Relaxed surfaces of LaMn4Si2 (Cmmm)

Miller indices refer to the conventional cell with roughly a = 4.0 Å, b = 13.2 Å, c = 4.0 Å. A slab's termination, or an adsorbate's site, needn't be the most stable one. Unless it was free, the lattice is the bulk crystal's, which may come from another functional.

A (010) slab (4 La, 16 Mn and 8 Si atoms), relaxed in PBEsol:
28
Lattice="5.5029 0 0 0.0358 5.5027 0 0 0 28.9027" pbc="T T F"
La 0 0 8.089
Si 2.751 0 9.182
Si 0.018 2.751 9.182
Mn 1.389 1.38 10.518
Mn 4.132 1.38 10.516
Mn 1.406 4.123 10.516
Mn 4.149 4.123 10.518
Mn 0 0 11.735
Mn 2.751 0 11.753
Mn 0.018 2.751 11.753
Mn 2.769 2.751 11.766
Si 4.139 1.373 13.113
Si 1.4 4.13 13.113
La 1.387 1.378 14.451
La 4.152 4.125 14.451
Si 4.139 1.373 15.79
Si 1.4 4.13 15.79
Mn 2.769 2.751 17.137
Mn 0 0 17.168
Mn 2.751 0 17.15
Mn 0.018 2.751 17.15
Mn 1.389 1.38 18.384
Mn 4.132 1.38 18.387
Mn 1.406 4.123 18.387
Mn 4.149 4.123 18.384
Si 2.751 0 19.721
Si 0.018 2.751 19.721
La 0 0 20.813

A (130) slab (4 La, 16 Mn and 8 Si atoms), relaxed in PBEsol:
28
Lattice="3.8784 0 0 0 8.8466 0 0 0 26.7003" pbc="T T F"
Mn 1.939 6.725 8.084
Si 1.939 0.247 8.338
La 0 2.458 8.874
Mn 0 5.994 8.884
Mn 0 8.156 9.356
Si 1.939 4.804 9.502
Mn 1.939 7.186 10.191
Mn 1.939 0.544 10.738
Si 1.939 2.83 11.263
Mn 0 8.462 11.608
La 0 5.146 11.876
Mn 0 1.833 12.19
Si 1.939 7.451 12.526
Mn 1.939 0.923 13.039
Mn 1.939 3.15 13.662
Si 1.939 5.469 14.175
Mn 0 2.24 14.511
La 0 7.774 14.825
Mn 0 4.458 15.092
Si 1.939 1.243 15.437
Mn 1.939 3.529 15.962
Mn 1.939 5.734 16.51
Si 1.939 8.115 17.199
Mn 0 4.763 17.345
La 0 1.615 17.827
Mn 0 6.926 17.817
Si 1.939 3.826 18.362
Mn 1.939 6.195 18.616

A (131) slab (5 La, 20 Mn and 10 Si atoms), relaxed in PBEsol:
35
Lattice="5.5029 0 0 1.3489 7.8107 0 0 0 26.3986" pbc="T T F"
Si 4.174 3.691 7.911
La 1.407 5.032 8.343
Mn 5.494 1.813 8.425
Mn 2.836 1.86 8.452
Mn 1.431 0.191 8.879
Mn 4.142 0.19 8.907
Si 4.145 6.035 9.128
Si 1.398 2.4 10.183
Mn 5.545 0.455 10.648
Mn 2.778 0.462 10.664
La 4.151 3.498 10.899
Mn 2.773 6.455 11.095
Mn 5.518 6.457 11.102
Si 1.399 4.597 11.531
Si 4.173 0.855 12.52
Mn 1.41 6.79 12.947
Mn 4.147 6.78 12.941
La 1.42 1.996 13.199
Mn 2.78 5.012 13.452
Mn 5.545 5.022 13.458
Si 4.171 3.136 13.879
Si 2.79 7.205 14.868
Mn 1.417 5.347 15.304
Mn 4.175 5.344 15.296
La 4.193 0.493 15.499
Mn 5.566 3.529 15.735
Mn 2.798 3.536 15.75
Si 1.443 1.591 16.215
Si 5.548 5.767 17.271
Mn 1.41 3.8 17.52
Mn 4.201 3.801 17.492
Mn 5.508 2.132 17.947
Mn 2.849 2.179 17.974
La 2.783 6.77 18.056
Si 4.169 0.301 18.488

A (021) slab (4 La, 16 Mn and 8 Si atoms), relaxed in PBEsol with the first 10 atoms held:
28
Lattice="3.9037 0 0 1.9519 7.6823 0 0 0 28.6676" pbc="T T F"
Si 3.904 3.943 12.156
Mn 1.952 5.115 12.842
La 1.952 1.808 13.154
Mn 3.904 6.183 13.466
Si 1.952 7.356 14.152
Mn 3.904 4.137 14.516
Mn 1.952 5.204 15.14
Si 3.904 1.985 15.504
Mn 1.952 3.157 16.19
La 3.904 7.532 16.502
Mn 1.952 0.406 8.097
Mn 3.904 1.309 8.645
Si 3.904 5.845 8.806
Mn 1.952 7.024 9.487
La 1.952 3.743 9.661
Mn 1.952 0.521 10.201
Si 3.904 1.67 10.926
Mn 3.904 6.086 11.158
Mn 1.952 7.159 11.793
Mn 3.904 4.236 16.848
Si 1.952 5.395 17.546
Mn 3.904 2.142 17.817
Mn 1.952 3.243 18.469
Si 1.952 7.643 18.936
Mn 1.952 1.243 19.435
La 3.904 5.314 19.936
Mn 3.904 2.172 19.993
Si 1.952 3.095 20.895

A (010) slab (2 La, 8 Mn and 4 Si atoms), relaxed in PBEsol with the first 5 atoms held:
14
Lattice="3.8784 0 0 0 3.9037 0 0 0 27.5638" pbc="T T F"
Mn 0 0 11.754
Mn 1.939 1.952 11.754
Si 1.939 0 13.112
La 0 1.952 14.451
Si 1.939 0 15.79
La 0 0 8.039
Si 1.939 1.952 9.144
Mn 1.939 0 10.503
Mn 0 1.952 10.505
Mn 1.939 1.952 17.142
Mn 0 0 17.155
Mn 1.939 0 18.394
Mn 0 1.952 18.394
Si 1.939 1.952 19.666

A (171) slab (7 La, 28 Mn and 14 Si atoms), relaxed in PBEsol:
49
Lattice="5.5029 0 0 1.3131 11.6922 0 0 0 25.9183" pbc="T T F"
Si 4.06 3.52 7.892
Mn 5.579 5.248 8.235
La 4.167 0.53 8.342
Mn 2.8 5.461 8.257
Mn 1.223 7.011 8.631
Mn 4.313 6.986 8.643
Si 5.489 9.052 8.68
Si 1.408 1.132 9.338
Mn 2.742 3.044 9.729
Mn 5.517 3.017 9.715
La 2.737 9.829 9.78
Mn 1.38 4.88 10.027
Mn 4.165 4.876 10.01
Si 2.767 6.787 10.396
Si 5.488 10.559 10.892
Mn 2.787 0.752 11.269
Mn 5.529 0.756 11.272
La 5.513 7.553 11.436
Mn 1.388 2.579 11.518
Mn 4.142 2.588 11.512
Si 5.519 4.487 11.893
Si 2.762 8.305 12.496
Mn 1.373 10.196 12.829
Mn 4.12 10.197 12.825
La 2.769 5.256 12.959
Mn 1.419 0.315 13.093
Mn 4.165 0.316 13.089
Si 2.777 2.207 13.423
Si 5.522 6.025 14.026
Mn 1.397 7.924 14.406
Mn 4.151 7.933 14.4
La 5.529 2.959 14.482
Mn 2.751 9.76 14.649
Mn 5.513 9.756 14.647
Si 1.364 11.645 15.026
Si 2.771 3.725 15.522
Mn 1.374 5.636 15.908
Mn 4.159 5.632 15.892
La 2.802 0.683 16.139
Mn 2.796 7.468 16.19
Mn 5.524 7.495 16.203
Si 4.131 9.38 16.58
Si 5.553 1.46 17.238
Mn 1.226 3.526 17.275
Mn 4.315 3.501 17.288
La 1.372 9.982 17.576
Mn 2.738 5.051 17.662
Mn 5.463 5.264 17.683
Si 1.479 6.992 18.027

A (111) slab (4 La, 16 Mn and 8 Si atoms), relaxed in PBEsol:
28
Lattice="5.5029 0 0 -1.3847 6.7725 0 0 0 25.3203" pbc="T T F"
Mn 3.979 2.507 7.997
Mn 1.579 2.37 8.134
Si 4.157 4.864 8.342
La 1.392 6.233 8.491
Si -0.005 0.778 8.77
Mn 0.099 3.315 9.42
Mn 2.802 3.347 9.584
Mn 1.428 1.749 10.532
Mn 4.16 1.783 10.517
Si 1.381 4.403 11.105
La 4.157 5.683 11.277
Si 2.793 0.155 11.575
Mn 0.036 2.726 12.11
Mn 2.779 2.751 12.137
Mn 4.18 1.227 13.184
Mn 1.421 1.252 13.21
Si 4.166 3.823 13.745
La 1.417 5.068 14.043
Si 4.193 6.348 14.215
Mn 0.028 2.23 14.788
Mn 2.799 2.195 14.803
Mn 4.157 0.631 15.737
Mn 1.357 0.663 15.9
Si 1.462 3.201 16.55
La 4.182 4.517 16.829
Si 1.418 5.886 16.979
Mn -0.123 1.608 17.187
Mn 2.98 1.472 17.323

A (172) slab (16 La, 64 Mn and 32 Si atoms), relaxed in PBEsol:
112
Lattice="9.6595 0 0 -3.3081 16.2375 0 0 0 25.8821" pbc="T T F"
La 9.266 0.116 7.912
Si 8.983 3.102 8.083
Mn 7.402 4.845 8.155
Si 2.46 11.01 8.156
Mn 6.872 1.951 8.546
Mn 0.483 9.822 8.627
Si 6.019 7.941 8.726
Mn 5.074 0.776 8.837
Mn 2.622 8.549 8.82
Si -0.467 16.108 8.755
Mn -1.489 8.863 8.864
La 2.228 2.922 9.022
La 5.347 10.963 9.011
Mn 0.212 7.522 9.216
Mn 3.326 15.548 9.17
Si 1.897 5.97 9.263
Mn 7.801 6.481 9.374
Si 5.017 13.915 9.351
Mn 1.377 14.634 9.367
Mn -0.203 4.856 9.652
Mn 2.837 12.899 9.676
Mn 7.338 3.77 9.889
Mn 0.905 11.726 9.877
Si -1.274 10.844 10.048
Si 5.217 2.713 10.115
La 4.701 5.702 10.242
Mn 8.998 2.152 10.291
La -1.801 13.813 10.285
Mn 2.429 10.183 10.397
Si 1.055 0.565 10.57
Mn 6.972 1.047 10.571
Si 4.251 8.661 10.612
Mn 0.36 9.185 10.717
Mn 5.304 15.73 10.943
Mn 2.082 7.673 10.959
Mn 0.076 6.549 11.219
Mn 3.238 14.668 11.201
Si 1.089 13.583 11.407
Mn 1.735 5.017 11.536
Si 7.613 5.502 11.484
La 7.101 8.537 11.641
Mn 4.835 13.093 11.594
La 3.93 0.38 11.661
Si 3.41 3.39 11.843
Mn -0.304 3.915 11.757
Mn 2.827 12.011 11.808
Si 6.532 11.514 11.879
Mn 1.305 2.348 12.156
Mn 4.442 10.435 12.196
Mn 8.935 1.243 12.433
Mn 2.387 9.351 12.52
Si 6.825 0.196 12.774
Mn 4.053 7.798 12.785
Si 0.3 8.283 12.846
Mn -2.42 15.917 12.798
La 6.305 3.194 12.949
La -0.209 11.315 12.934
Si 5.797 6.226 13.036
Mn 2.043 6.711 13.097
Si -0.728 14.313 13.108
Mn 5.209 14.829 13.084
Mn 3.709 5.158 13.362
Mn 6.821 13.266 13.449
Mn 1.655 4.073 13.686
Mn 4.792 12.16 13.726
Si -0.435 2.995 14.003
Si 2.686 11.118 14.04
Mn 3.27 2.498 14.074
Mn 6.4 10.594 14.125
La -1.004 5.972 14.241
La 2.167 14.129 14.221
Mn 1.261 1.415 14.288
Mn 4.362 9.491 14.346
Si -1.516 9.006 14.398
Si 5.007 0.926 14.475
Mn 6.021 7.959 14.663
Mn -0.45 16.078 14.681
Mn 4.014 6.836 14.923
Mn -2.515 15.016 14.939
Mn 5.736 5.323 15.165
Si 1.845 5.848 15.27
Mn -0.875 13.461 15.311
Si 5.042 13.944 15.312
Mn 3.667 4.326 15.485
La 7.898 0.696 15.597
La 1.395 8.807 15.64
Mn 6.758 12.356 15.591
Si 7.371 3.664 15.834
Si 0.88 11.795 15.767
Mn 5.191 2.783 16.006
Mn -1.242 10.738 15.993
Mn 3.26 1.61 16.207
Mn 6.299 9.653 16.23
Si 1.08 0.594 16.531
Mn 7.955 8.028 16.508
Mn 1.412 16.112 16.515
Si 4.199 8.539 16.619
Mn 5.885 6.987 16.666
Mn -0.537 15.198 16.712
La 0.75 3.546 16.871
La 3.868 11.587 16.86
Mn 7.586 5.645 17.018
Mn 1.023 13.733 17.045
Mn 3.475 5.96 17.062
Si 3.256 14.638 17.127
Si 0.078 6.567 17.156
Mn 5.613 4.686 17.255
Mn -0.776 12.557 17.336
Si 3.636 3.499 17.726
Mn -1.305 9.664 17.727
Si 6.773 11.407 17.799
La 6.49 14.392 17.97

A (121) slab (9 La, 36 Mn and 18 Si atoms), relaxed in PBEsol:
63
Lattice="5.5029 0 0 -0.0358 14.3589 0 0 0 26.8315" pbc="T T F"
Si 4.158 4.32 7.916
La 1.381 5.672 8.211
Mn 2.635 8.724 8.326
Mn 0.167 8.554 8.425
Mn 5.491 2.566 8.737
Mn 2.83 2.61 8.758
Si 4.108 6.84 8.769
Si 2.776 10.988 9.09
Mn 1.424 1.018 9.421
La 0.023 12.317 9.407
Mn 4.144 1.02 9.451
Mn 4.215 9.255 9.859
Mn 1.414 9.255 10.006
Si 2.76 13.492 9.983
Si 1.401 3.389 10.396
Mn 0.037 7.515 10.665
Mn 2.779 7.558 10.66
La 4.16 4.593 10.917
Mn 0.039 1.544 11.135
Mn 2.782 1.553 11.146
Si 1.416 5.783 11.392
Si -0.003 10.017 11.705
Mn 1.38 14.178 11.861
Mn 4.138 14.181 11.868
La 2.767 11.226 12.118
Mn 1.395 8.206 12.432
Mn 4.154 8.183 12.4
Si 0.01 12.4 12.604
Si 4.171 2.239 12.918
Mn 0.042 6.535 13.204
Mn 2.781 6.524 13.205
La 1.42 3.489 13.416
Mn 2.799 0.443 13.627
Mn 0.06 0.454 13.627
Si 4.172 4.74 13.913
Si 2.795 8.937 14.227
Mn 1.41 13.131 14.4
Mn 4.154 13.154 14.431
La 0.038 10.111 14.714
Mn 1.425 7.159 14.97
Mn 4.17 7.156 14.963
Si 2.808 11.32 15.126
Si 1.425 1.196 15.439
Mn 0.059 5.425 15.685
Mn 2.802 5.435 15.696
La 4.184 2.385 15.914
Mn 0.026 13.779 16.171
Mn 2.768 13.822 16.167
Si 1.44 3.589 16.435
Si 0.045 7.845 16.849
Mn 1.391 12.082 16.825
Mn 4.093 12.082 16.973
Mn 1.417 5.96 17.41
Mn 4.2 5.958 17.38
La 2.782 9.02 17.424
Si 0.029 10.35 17.741
Si 4.236 0.138 18.063
Mn 0.011 4.368 18.074
Mn 2.853 4.412 18.094
Mn 2.638 12.783 18.407
Mn 0.17 12.614 18.506
La 1.46 1.306 18.621
Si 4.186 2.658 18.916

A (101) slab (8 La, 32 Mn and 16 Si atoms), relaxed in PBEsol:
56
Lattice="5.5029 0 0 0 13.2627 0 0 0 25.2698" pbc="T T F"
Si 4.073 5.328 7.842
La 1.311 6.631 7.783
Si 4.073 7.934 7.842
Mn 4.318 2.963 7.956
Mn 4.318 10.299 7.956
Mn 1.182 2.839 8.127
Mn 1.182 10.424 8.127
La 0.045 0 8.987
Si 2.806 1.408 9.034
Si 2.806 11.854 9.034
Mn 2.66 4.018 9.204
Mn 2.66 9.245 9.204
Mn 5.473 4.094 9.362
Mn 5.473 9.168 9.362
Mn 1.346 2.691 10.588
Mn 4.116 2.728 10.567
La 4.122 6.631 10.64
Mn 4.116 10.534 10.567
Mn 1.346 10.572 10.588
Si 1.394 5.389 10.685
Si 1.394 7.874 10.685
La 2.724 0 11.794
Si 5.474 1.312 11.885
Si 5.474 11.951 11.885
Mn 2.736 3.938 11.961
Mn 5.493 3.969 11.987
Mn 2.736 9.324 11.961
Mn 5.493 9.294 11.987
Mn 1.346 2.693 13.309
Mn 4.092 2.662 13.283
Mn 1.346 10.57 13.309
Mn 4.092 10.6 13.283
Si 4.111 5.319 13.385
Si 4.111 7.943 13.385
La 1.358 6.631 13.476
La 5.463 0 14.63
Si 2.689 1.243 14.585
Si 2.689 12.02 14.585
Mn 2.737 3.941 14.681
Mn 5.47 3.903 14.703
Mn 2.737 9.322 14.681
Mn 5.47 9.36 14.703
Mn 4.112 2.537 15.908
Mn 4.112 10.726 15.908
Mn 1.423 2.613 16.066
Mn 1.423 10.649 16.066
Si 1.276 5.223 16.236
Si 1.276 8.04 16.236
La 4.037 6.631 16.283
Mn 2.901 3.792 17.142
Mn 2.901 9.47 17.142
Mn 5.267 3.668 17.314
Mn 5.267 9.595 17.314
Si 0.009 1.303 17.428
Si 0.009 11.96 17.428
La 2.771 0 17.487

A (151) slab (12 La, 48 Mn and 24 Si atoms), relaxed in PBEsol:
84
Lattice="9.6595 0 0 1.6184 10.8861 0 0 0 27.0977" pbc="T T F"
La 2.031 10.84 7.916
Si 6.817 0.379 8.71
Si 1.429 2.66 8.799
Si 7.521 5.854 8.797
Si 2.201 8.024 8.824
Mn 3.042 0.942 8.907
Mn 3.599 3.598 8.898
Mn 3.803 6.333 8.861
Mn 4.354 9.093 8.892
Mn 6.211 10.329 8.92
Mn 4.995 1.92 8.978
Mn 5.397 4.894 8.998
Mn 5.727 7.319 8.956
La 8.149 3.001 9.618
La 8.96 8.394 9.598
Si 8.603 0.131 10.63
Si 9.44 5.574 10.593
Mn 1.047 1.224 10.716
Mn 3.109 2.314 10.718
Mn 1.493 3.967 10.749
Mn 3.535 5.042 10.722
Mn 3.915 7.732 10.693
Si 6.061 8.826 10.716
Mn 2.288 9.403 10.726
Mn 4.32 10.494 10.7
Si 5.266 3.386 10.781
Mn 1.873 6.653 10.755
La 5.757 0.532 11.648
La 6.58 5.983 11.688
Si 2.846 0.961 12.621
Mn 8.778 1.498 12.607
Mn 1.136 2.609 12.581
Si 7.08 3.119 12.58
Mn 9.173 4.225 12.603
Mn 1.545 5.314 12.587
Si 3.666 6.403 12.619
Mn 9.583 6.931 12.61
Mn 1.945 8.038 12.574
Si 7.894 8.569 12.559
Mn 9.987 9.653 12.607
Mn 2.35 10.77 12.572
La 4.989 8.989 13.529
La 4.178 3.538 13.568
Mn 8.429 0.143 14.491
Si 4.701 0.68 14.476
Mn 6.816 1.758 14.525
Mn 8.839 2.874 14.491
Si 1.273 3.958 14.539
Mn 7.221 4.49 14.524
Mn 9.243 5.597 14.488
Si 5.5 6.124 14.478
Mn 7.621 7.214 14.51
Mn 9.653 8.303 14.495
Si 2.086 9.409 14.517
Mn 8.03 9.918 14.517
La 2.586 6.545 15.41
La 1.791 1.109 15.45
Mn 7.293 5.875 16.343
Mn 7.673 8.561 16.349
Si 3.9 9.141 16.317
Mn 6.501 0.417 16.382
Mn 4.846 2.033 16.398
Mn 6.878 3.124 16.372
Si 3.105 3.701 16.382
Mn 5.251 4.796 16.405
Mn 5.631 7.485 16.376
Mn 6.057 10.213 16.38
Si 8.604 1.51 16.468
Si 9.386 6.953 16.505
La 9.866 4.134 17.499
La 10.677 9.526 17.48
Mn 3.44 5.208 18.142
Mn 3.769 7.634 18.1
Mn 4.171 10.608 18.119
Mn 4.505 0.7 18.19
Mn 2.955 2.198 18.177
Mn 4.812 3.434 18.205
Mn 5.363 6.195 18.236
Mn 5.567 8.93 18.2
Si 6.966 4.504 18.274
Si 1.645 6.673 18.301
Si 7.737 9.867 18.299
Si 0.731 1.262 18.388
La 7.135 1.687 19.182
